Relaxed structures from a DFT study of interstitial Zn at the Ga core of the 90° Shockley partial in GaAs (F-43m)

They can include metastable forms and reference structures, such as a clean host or a free molecule. Learned potentials proposed many of the starting structures, and made any amorphous part.

The defect in the dipole's cell (As288Ga288Zn, charge +1, net moment 1 μB), relaxed in r2SCAN:
577
Lattice="19.6274 -19.6999 0.0151 21.968 19.6999 -0.0305 0 0 16.0337" pbc="T T T"
As 20.424 -16.826 0.023
Ga 22.707 -15.992 0.023
As 15.677 -13.538 0.02
As 22.614 -13.539 0.014
Ga 17.993 -12.714 0.02
Ga 24.89 -12.676 0.009
As 10.982 -10.264 0.027
As 17.966 -10.251 0.011
Ga 20.284 -9.435 0.008
As 20.321 -6.976 0.003
Ga 8.588 -6.152 0.021
Ga 22.638 -6.154 -0.002
Ga 29.482 -6.227 0.01
Ga 15.702 -6.149 0
As 29.516 -3.789 -0.008
As 36.204 -3.761 0.009
As 8.491 -3.689 0.025
Ga 3.801 -2.87 0.023
Ga 1.094 0.416 0.034
Ga 35.866 0.353 -0.015
As 35.439 2.813 0.015
As 7.616 2.916 -0.008
As 21.156 2.875 -0.012
As 14.43 3.073 -0.009
Ga 23.491 3.707 -0.014
Ga 37.742 3.7 0.003
Ga 16.719 3.803 -0.003
As 30.607 6.095 0.027
As 16.738 6.225 0.001
As 23.592 6.161 -0.007
Ga 32.945 6.942 0.009
Ga 19.034 7.019 -0.007
Ga 25.924 6.969 -0.002
As 12.137 9.423 -0.014
As 25.95 9.43 -0.002
As 19.033 9.458 0
Ga 14.434 10.225 0.022
Ga 28.275 10.245 0.011
Ga 21.332 10.275 -0.007
As 21.282 12.726 -0.007
As 28.24 12.711 -0.002
Ga 16.676 13.5 -0.002
Ga 23.583 13.543 -0.009
As 23.469 15.997 -0.015
Ga 18.832 16.809 -0.009
As 3.438 -0.418 0.092
Ga 7.775 0.458 0.062
Ga 14.064 0.682 0.15
Ga 30.6 3.606 0.072
As 14.398 12.658 0.06
Ga 31.802 -3.011 0.159
As 32.28 -0.66 0.557
Ga 11.317 0.583 1.578
As 12.24 -3.609 1.881
As 28.751 -0.483 1.942
As 34.674 -0.522 1.912
Ga 24.337 0.421 1.923
As 10.97 2.976 1.936
As 16.976 -16.823 2.027
Ga 19.274 -15.988 2.028
As 19.166 -13.534 2.021
As 26.042 -13.494 1.997
Ga 14.469 -12.755 2.027
Ga 21.467 -12.714 2.018
As 14.467 -10.269 2.016
As 21.435 -10.26 2.01
As 28.309 -10.253 1.988
Ga 30.619 -9.494 2.001
Ga 9.816 -9.411 2.035
Ga 16.798 -9.438 2.018
Ga 23.734 -9.433 2.009
As 30.609 -7.073 1.999
As 16.84 -6.966 2.017
As 23.762 -6.983 2.002
As 9.821 -6.916 2.023
Ga 19.177 -6.154 2.008
Ga 26.068 -6.181 1.995
Ga 12.173 -6.098 1.955
As 5.018 -3.675 2.033
As 19.306 -3.692 2.01
As 26.156 -3.727 1.99
Ga 21.647 -2.859 1.994
Ga 28.459 -2.939 1.995
Ga 35.103 -2.918 2.024
Ga 14.668 -2.827 1.966
As 15.142 -0.388 2.029
As 21.976 -0.412 1.976
Ga 17.472 0.433 1.994
Ga 39.274 0.421 1.993
As 4.231 2.875 2.01
As 17.736 2.883 2.003
As 24.648 2.868 1.98
Ga 34.171 3.547 2.026
Ga 20.047 3.709 1.997
Ga 27.024 3.659 1.988
Ga 6.473 3.773 1.988
Ga 13.252 3.823 1.979
As 27.096 6.13 1.996
As 34.105 6.058 2.006
As 13.276 6.24 2.003
As 20.14 6.163 1.998
Ga 29.445 6.929 2.038
Ga 8.698 7.022 1.958
Ga 15.586 6.999 2.007
Ga 22.451 6.991 1.998
As 15.583 9.431 2.02
As 22.478 9.447 1.999
As 29.463 9.419 2.015
Ga 17.875 10.256 2.004
Ga 24.793 10.268 2.001
As 17.828 12.7 2.004
As 24.76 12.73 1.999
Ga 20.114 13.53 1.998
Ga 27.076 13.56 2.006
As 20 15.979 1.99
Ga 22.278 16.815 1.988
As 21.963 19.271 1.997
Ga 32.888 -6.257 2.1
Ga 7.333 -2.805 2.068
Ga 4.623 0.427 2.082
As 31.719 2.744 2.115
As 32.857 -3.832 2.183
As 7.015 -0.344 2.219
Ga 31.024 0.358 2.357
As 11.797 -0.427 3.742
Ga 11.153 -2.827 3.934
Ga 27.637 0.396 3.901
Ga 35.824 0.401 3.891
As 20.434 -16.824 4.031
Ga 22.72 -15.991 4.034
As 15.683 -13.54 4.026
As 22.615 -13.542 4.022
Ga 17.999 -12.715 4.023
Ga 24.901 -12.713 4.018
As 10.982 -10.273 4.032
As 17.972 -10.256 4.017
As 24.864 -10.271 4.01
Ga 27.159 -9.475 3.998
Ga 13.305 -9.405 4.013
Ga 20.288 -9.439 4.014
As 20.325 -6.982 4.008
As 27.159 -7.045 4
As 13.324 -6.913 3.994
Ga 29.467 -6.327 4
Ga 22.638 -6.155 4.004
Ga 15.676 -6.112 4.013
Ga 8.664 -6.027 4.034
As 29.464 -3.916 3.982
As 36.236 -3.751 4.021
As 22.756 -3.701 3.997
As 15.773 -3.636 4.018
As 8.677 -3.512 4.04
Ga 3.777 -2.882 4.028
Ga 25.072 -2.883 3.991
Ga 18.16 -2.846 4.005
As 3.438 -0.426 4.032
As 18.494 -0.399 4.04
As 25.338 -0.43 3.97
As 38.179 -0.428 3.99
Ga 1.12 0.421 4.011
Ga 20.859 0.426 3.997
As 28.157 2.818 4.015
As 35.44 2.845 4.021
As 14.305 2.897 3.973
As 21.165 2.874 3.997
As 7.571 3.003 4.004
Ga 16.61 3.706 4.002
Ga 23.502 3.702 3.987
Ga 37.755 3.701 3.997
Ga 9.839 3.835 3.984
As 16.692 6.154 4.008
As 23.604 6.163 3.996
As 9.851 6.253 3.954
Ga 32.945 6.93 4.012
Ga 12.145 7.032 4.006
Ga 18.995 6.976 4.001
Ga 25.936 6.982 3.996
As 19.015 9.424 4.003
As 12.135 9.453 4.005
As 25.972 9.452 4
Ga 14.443 10.218 4.03
Ga 21.315 10.256 4.003
Ga 28.303 10.288 4.011
As 21.271 12.708 4.002
As 28.3 12.775 4.004
Ga 16.689 13.506 4.015
Ga 23.571 13.53 4.001
As 23.452 15.984 3.995
Ga 18.86 16.82 3.998
Ga 14.084 0.445 4.056
Ga 30.588 3.586 4.11
As 30.603 6.08 4.066
As 14.421 12.643 4.06
Ga 31.681 -3.039 4.193
Ga 8.061 0.616 4.3
As 31.178 -0.637 4.704
Ga 10.289 0.605 5.36
As 28.875 -0.623 5.74
As 34.829 -0.465 5.928
As 10.954 2.92 5.923
As 16.969 -16.824 6.037
Ga 19.271 -15.992 6.037
As 19.163 -13.537 6.031
As 26.044 -13.499 6.033
Ga 14.509 -12.708 6.027
Ga 21.467 -12.718 6.028
As 21.432 -10.264 6.021
As 28.312 -10.253 6.004
As 14.485 -10.238 6.014
Ga 30.614 -9.473 6.025
Ga 9.817 -9.408 6.034
Ga 16.813 -9.423 6.017
Ga 23.732 -9.44 6.013
As 16.849 -6.959 6.006
As 23.756 -6.993 6.01
As 30.608 -7.047 6.027
As 9.824 -6.913 6.034
Ga 19.183 -6.15 6.008
Ga 26.064 -6.205 6.007
Ga 12.17 -6.074 6.016
As 26.135 -3.76 6
As 4.993 -3.706 6.023
As 19.309 -3.693 5.999
As 12.226 -3.581 6.021
Ga 28.436 -3.022 5.967
Ga 21.647 -2.862 5.999
Ga 35.09 -2.927 6.012
Ga 7.292 -2.818 6.029
Ga 14.638 -2.788 6.049
As 21.967 -0.415 5.997
Ga 24.29 0.436 5.982
Ga 39.309 0.424 5.98
As 4.228 2.879 6.025
As 17.71 2.871 6.008
As 24.628 2.879 5.999
Ga 13.239 3.738 5.985
Ga 20.031 3.697 5.998
Ga 26.989 3.693 5.989
Ga 34.251 3.684 6.039
Ga 6.485 3.764 6.032
As 34.158 6.149 6.019
As 13.266 6.177 5.992
As 20.131 6.154 6.004
As 27.084 6.155 6.008
Ga 8.704 7.015 5.978
Ga 15.566 6.976 6.013
Ga 22.446 6.978 5.999
Ga 29.43 6.959 6.04
As 15.578 9.414 6.029
As 22.473 9.435 6.005
As 29.459 9.439 6.021
Ga 17.874 10.235 6.008
Ga 24.788 10.253 6.005
As 17.839 12.677 6.007
As 24.75 12.712 6.003
Ga 20.12 13.529 6.009
Ga 27.063 13.538 6.003
As 20.012 15.982 6.004
Ga 22.291 16.822 6.005
As 22.016 19.283 6.003
Ga 32.904 -6.274 6.077
As 32.873 -3.844 6.139
As 6.744 -0.404 6.097
Ga 4.462 0.417 6.066
Ga 17.341 0.428 6.057
As 31.923 2.812 6.131
As 14.945 -0.336 6.185
Ga 32.584 0.426 6.4
As 10.185 -0.403 7.651
Ga 10.805 -2.794 7.923
As 25.499 -0.424 7.915
Ga 27.895 0.411 7.861
Ga 35.931 0.38 7.908
Ga 9.869 3.78 7.931
As 20.434 -16.824 8.044
Ga 22.717 -15.99 8.039
As 15.68 -13.533 8.037
As 22.624 -13.535 8.033
Ga 17.997 -12.709 8.034
Ga 24.903 -12.674 8.023
As 10.981 -10.257 8.043
As 17.967 -10.247 8.026
As 24.879 -10.234 8.02
Ga 13.313 -9.425 8.021
Ga 20.285 -9.432 8.023
Ga 27.185 -9.443 8.013
As 20.321 -6.973 8.017
As 27.204 -6.996 8.014
As 13.353 -6.948 7.998
Ga 22.639 -6.151 8.012
Ga 29.507 -6.199 8.024
Ga 8.59 -6.132 8.039
Ga 15.7 -6.143 8.016
As 36.227 -3.788 8.006
As 8.496 -3.672 8.039
As 15.828 -3.683 8.005
As 22.762 -3.692 8.004
As 29.565 -3.745 8.011
Ga 3.805 -2.874 8.042
Ga 18.19 -2.866 8.009
Ga 25.084 -2.865 7.994
As 18.538 -0.422 8.002
As 38.235 -0.435 7.99
Ga 20.86 0.428 7.989
As 35.45 2.821 8.03
As 7.631 2.882 8.006
As 21.153 2.875 8.004
As 28.194 2.851 7.968
As 14.375 3.005 8.006
Ga 23.487 3.709 8.001
Ga 37.757 3.707 8.019
Ga 16.659 3.764 8.01
As 30.607 6.097 8.039
As 9.849 6.207 7.969
As 16.72 6.195 8.015
As 23.59 6.163 8.009
Ga 12.144 6.994 7.991
Ga 19.016 7.002 8.01
Ga 25.922 6.971 8.014
Ga 32.943 6.951 8.02
As 12.137 9.419 7.999
As 19.027 9.445 8.016
As 25.95 9.433 8.014
Ga 14.435 10.217 8.034
Ga 21.326 10.266 8.011
Ga 28.275 10.251 8.026
As 21.282 12.717 8.013
As 28.244 12.717 8.014
Ga 16.69 13.475 8.006
Ga 23.583 13.538 8.011
As 23.473 15.992 8.01
Ga 18.849 16.801 8.006
As 3.453 -0.422 8.106
Ga 1.12 0.419 8.067
Ga 7.9 0.406 8.072
Ga 30.601 3.608 8.08
As 14.405 12.651 8.071
Ga 31.878 -3.015 8.201
Ga 13.908 0.624 8.266
As 32.437 -0.626 8.696
Ga 11.664 0.595 9.293
As 34.709 -0.612 9.781
As 12.239 -3.572 9.874
As 28.772 -0.476 9.93
Ga 24.342 0.425 9.931
As 11.002 2.914 9.896
As 16.981 -16.819 10.045
Ga 19.28 -15.984 10.045
As 19.166 -13.531 10.036
As 26.048 -13.504 10.014
Ga 14.47 -12.751 10.041
Ga 21.468 -12.71 10.031
As 14.466 -10.266 10.032
As 21.436 -10.256 10.025
As 28.313 -10.275 10.014
Ga 30.616 -9.502 10.012
Ga 16.798 -9.437 10.033
Ga 23.736 -9.429 10.023
As 30.604 -7.081 10.015
As 16.839 -6.966 10.031
As 23.766 -6.979 10.016
As 9.827 -6.903 10.037
Ga 19.176 -6.154 10.023
Ga 26.072 -6.175 10.011
Ga 12.175 -6.062 9.966
As 19.307 -3.693 10.02
As 26.163 -3.72 10
Ga 35.104 -3.029 10.025
Ga 21.646 -2.858 10.005
Ga 28.469 -2.933 10.009
Ga 14.684 -2.811 9.99
As 21.987 -0.411 9.979
Ga 17.517 0.424 10.03
Ga 39.263 0.426 10.014
As 4.235 2.872 10.03
As 17.734 2.878 10.011
As 24.65 2.872 9.992
Ga 34.156 3.562 10.029
Ga 20.04 3.71 10.012
Ga 27.025 3.663 10.002
Ga 6.481 3.761 9.973
Ga 13.235 3.838 9.98
As 27.097 6.134 10.01
As 34.102 6.067 10.017
As 13.283 6.249 10.012
As 20.138 6.162 10.014
Ga 29.444 6.937 10.049
Ga 8.712 6.993 9.979
Ga 15.59 7 10.019
Ga 22.449 6.99 10.015
As 15.586 9.429 10.034
As 22.477 9.445 10.018
As 29.465 9.426 10.029
Ga 17.877 10.253 10.022
Ga 24.792 10.266 10.018
As 17.829 12.697 10.026
As 24.76 12.726 10.018
Ga 20.115 13.527 10.017
Ga 27.076 13.556 10.023
As 20 15.978 10.013
Ga 22.278 16.815 10.009
As 21.954 19.271 10.017
Ga 9.818 -9.399 10.05
Ga 32.891 -6.301 10.117
As 5.018 -3.682 10.054
Ga 7.335 -2.819 10.085
As 15.224 -0.398 10.051
Ga 4.619 0.424 10.09
As 31.708 2.764 10.134
As 32.853 -3.876 10.226
As 6.998 -0.363 10.194
Ga 31.027 0.382 10.409
As 11.791 -0.38 11.644
Ga 11.178 -2.775 11.935
Ga 27.652 0.393 11.906
Ga 35.677 0.402 11.948
Ga 9.859 3.757 11.886
As 20.433 -16.824 12.048
Ga 22.717 -15.988 12.046
As 15.673 -13.547 12.041
As 22.612 -13.541 12.037
Ga 17.993 -12.72 12.038
Ga 24.898 -12.714 12.025
As 10.983 -10.269 12.046
As 17.967 -10.26 12.033
As 24.861 -10.273 12.024
Ga 27.158 -9.482 12.014
Ga 13.304 -9.398 12.028
Ga 20.284 -9.441 12.029
As 27.155 -7.051 12.015
As 20.323 -6.983 12.023
As 13.325 -6.904 12.003
Ga 29.464 -6.335 12.018
Ga 22.636 -6.154 12.018
Ga 15.682 -6.118 12.033
Ga 8.67 -6.022 12.049
As 29.454 -3.924 11.997
As 22.755 -3.699 12.008
As 15.786 -3.647 12.033
Ga 3.774 -2.885 12.043
Ga 18.173 -2.851 12.023
Ga 25.071 -2.878 12
As 3.423 -0.429 12.04
As 25.347 -0.426 11.976
As 38.068 -0.431 11.957
Ga 1.103 0.419 12.029
Ga 14.097 0.424 12.032
Ga 20.908 0.428 12.015
As 28.156 2.82 12.029
As 14.311 2.892 11.968
As 21.175 2.878 12.008
As 35.412 2.85 12.022
As 7.563 3.012 12.025
Ga 16.614 3.706 12.009
Ga 23.509 3.705 12.002
Ga 37.747 3.692 12.009
As 9.868 6.194 11.983
As 16.697 6.155 12.021
As 23.609 6.165 12.011
Ga 32.944 6.934 12.029
Ga 12.148 7.029 12.008
Ga 18.999 6.978 12.018
Ga 25.94 6.983 12.013
As 12.129 9.448 12.019
As 19.015 9.427 12.023
As 25.976 9.453 12.017
Ga 14.443 10.203 12.045
Ga 21.315 10.256 12.021
Ga 28.306 10.29 12.027
As 21.269 12.709 12.022
As 28.305 12.777 12.02
Ga 16.683 13.496 12.037
Ga 23.57 13.529 12.018
As 23.449 15.983 12.015
Ga 18.839 16.818 12.01
As 36.219 -3.757 12.061
As 8.694 -3.503 12.053
As 18.566 -0.409 12.051
Ga 30.577 3.608 12.131
As 30.599 6.095 12.08
As 14.419 12.625 12.084
Ga 31.668 -3.049 12.223
Ga 7.889 0.618 12.281
As 31.143 -0.644 12.698
Ga 10.169 0.567 13.175
As 28.857 -0.637 13.759
As 16.953 -16.827 14.049
Ga 19.26 -15.998 14.049
As 19.154 -13.542 14.047
As 26.036 -13.49 14.047
Ga 14.505 -12.711 14.045
Ga 21.458 -12.722 14.043
As 21.425 -10.267 14.036
As 28.31 -10.27 14.016
As 14.484 -10.241 14.028
Ga 30.61 -9.482 14.041
Ga 16.813 -9.428 14.035
Ga 23.725 -9.444 14.026
As 30.597 -7.059 14.046
As 16.852 -6.965 14.025
As 23.748 -6.996 14.024
As 9.829 -6.913 14.049
Ga 19.186 -6.154 14.027
Ga 26.054 -6.209 14.02
Ga 12.176 -6.073 14.028
As 26.117 -3.763 14.012
As 4.991 -3.71 14.04
As 19.317 -3.697 14.018
As 12.239 -3.571 14.023
Ga 28.417 -3.039 13.984
Ga 21.655 -2.862 14.017
Ga 35.054 -2.921 14.049
Ga 7.297 -2.845 14.034
As 34.746 -0.463 13.998
As 21.989 -0.416 14.024
Ga 17.424 0.439 14.044
Ga 24.311 0.434 14.004
Ga 39.225 0.414 13.981
As 4.221 2.88 14.04
As 11 2.944 13.968
As 17.728 2.885 14.017
As 24.632 2.879 14.016
Ga 20.047 3.704 14.01
Ga 26.992 3.69 14.009
Ga 6.469 3.782 14.049
Ga 13.313 3.801 13.977
As 34.155 6.144 14.034
As 13.281 6.222 14.007
As 20.14 6.16 14.02
As 27.086 6.153 14.025
Ga 8.706 6.996 13.985
Ga 15.59 6.995 14.027
Ga 22.453 6.981 14.016
As 22.476 9.438 14.022
As 29.46 9.441 14.039
Ga 17.878 10.248 14.028
Ga 24.791 10.253 14.021
As 17.833 12.69 14.034
As 24.75 12.712 14.019
Ga 20.114 13.539 14.024
Ga 27.064 13.533 14.017
As 19.998 15.993 14.019
Ga 22.278 16.827 14.017
As 21.961 19.285 14.001
Ga 9.821 -9.41 14.051
Ga 32.893 -6.285 14.095
Ga 14.661 -2.8 14.062
As 6.699 -0.426 14.12
As 15.048 -0.347 14.132
Ga 4.42 0.418 14.078
As 31.901 2.828 14.14
Ga 34.233 3.677 14.064
Ga 29.43 6.961 14.062
As 15.584 9.426 14.05
As 32.848 -3.861 14.163
Ga 32.466 0.43 14.422
Zn 11.927 0.91 15.112
As 10.043 -0.515 15.734
As 25.504 -0.427 15.943
Ga 27.904 0.404 15.894
As 24.868 -10.24 16.034
Ga 27.172 -9.452 16.02
Ga 13.314 -9.432 16.037
As 13.355 -6.954 16.012
As 27.183 -7.013 16.026
As 15.834 -3.686 16.026
As 22.761 -3.694 16.025
Ga 10.831 -2.898 15.963
Ga 18.199 -2.867 16.027
Ga 25.083 -2.868 16.016
As 18.542 -0.422 16.025
As 38.194 -0.433 16.014
Ga 20.869 0.427 16.013
As 28.195 2.846 15.989
Ga 9.859 3.797 15.977
As 9.849 6.219 15.99
Ga 12.149 7.001 16.018
